MnCu8 (I4/mmm)

MnCu8 was derived from MnPt8 (I4/mmm; itself a constructed crystal) by replacing Pt by Cu.

Structure relaxed by r2SCAN in our DFT code. Also run on that structure: PBEsol+SOC (VASP). Relaxed separately: the hybrid HSE06 (our DFT code) and PBEsol (our DFT code).

Computing times, on virtual CPUs of a shared AMD EPYC server
Method | k-points | One run
r2SCAN (our DFT code) | 8×8×8 | 1.9 min on 1 CPU
PBEsol (our DFT code) | 8×8×8 | 66 s on 1 CPU
PBEsol+SOC (VASP) | 8×8×8 | not given
r2SCAN+rVV10 (our DFT code) | 8×8×8 | 41 s on 2 CPUs
HSE06 (our DFT code) | 8×8×8 | 52 s on 16 CPUs
HSEsol (our DFT code) | 8×8×8 | 49 s on 16 CPUs
PBEsol+DMFT (w2dynamics) | 10×10×10 | not given
One run is the wall time to compute the 9-atom cell from scratch, at fixed geometry with those k-points, plus any analysis of its bands, orbitals and charges, which differs between methods. DMFT's k-points and times are for primitive cells, which can have fewer atoms, and one run covers its bands and all the iterations of its loop.

r2SCAN tends to overstate a metal's moments. The formation energy's elemental references include antiferromagnetic fcc Mn. HSE06 tends to make a metal's bands too wide and its moments too large, so a GGA is often nearer to measurement. The density of states is a broadened average over interpolated bands, and can be 20% or more from the value at the Fermi level itself. Bulk MnCu8 was computed with parallel spins. At its relaxed geometry under PBEsol, the lower of two antiparallel starts ends about 30 meV per magnetic atom lower, so the moment, gap and stability given are not the ground state's.

The crystal is tetragonal (I4/mmm). Its primitive cell in extended XYZ format, in Å:
9
Lattice="-3.8356 1.8108 -3.8356 3.8356 1.8108 3.8356 3.8356 -1.8108 -3.8356" pbc="T T T"
Mn 0 0 0
Cu 2.537 0 -2.537
Cu 1.298 1.811 -1.298
Cu 1.298 1.811 1.298
Cu -1.298 1.811 -1.298
Cu 2.577 0 0
Cu 5.094 0 0
Cu 0 0 -2.577
Cu 0 0 -5.094

Formation energy (eV/atom): r2SCAN gives 0.000, HSE06 gives −0.003, PBEsol gives 0.064
Spin moment per atom (μB): r2SCAN gives 0.48, HSE06 gives 0.50, PBEsol gives 0.44, PBEsol+SOC gives 0.44
Volume per atom (Å³): r2SCAN gives 11.84, HSE06 gives 12.49, PBEsol gives 11.58
Bulk modulus (GPa): PBEsol gives 158
Density of states at E_F (states/eV per atom): r2SCAN gives 0.34, HSE06 gives 0.26, PBEsol gives 0.45, PBEsol+SOC gives 0.45
Shear modulus (GPa): PBEsol gives 54
Debye temperature from elasticity (K): PBEsol gives 364

It has no band gap in r2SCAN. It has none in HSE06 or HSEsol either. Dynamical mean-field theory (PBEsol+DMFT in w2dynamics; U = 6 eV and J = 0.76 eV on Mn d) describes the paramagnet at 600 K. Such results depend on U and J. The paramagnet is a metal whose carriers scatter strongly off the large moments of Mn, so no mass enhancement is given. It has unscreened d moments of up to 3.6 μB.

At 0 K, r2SCAN finds no imaginary vibration at the zone centre.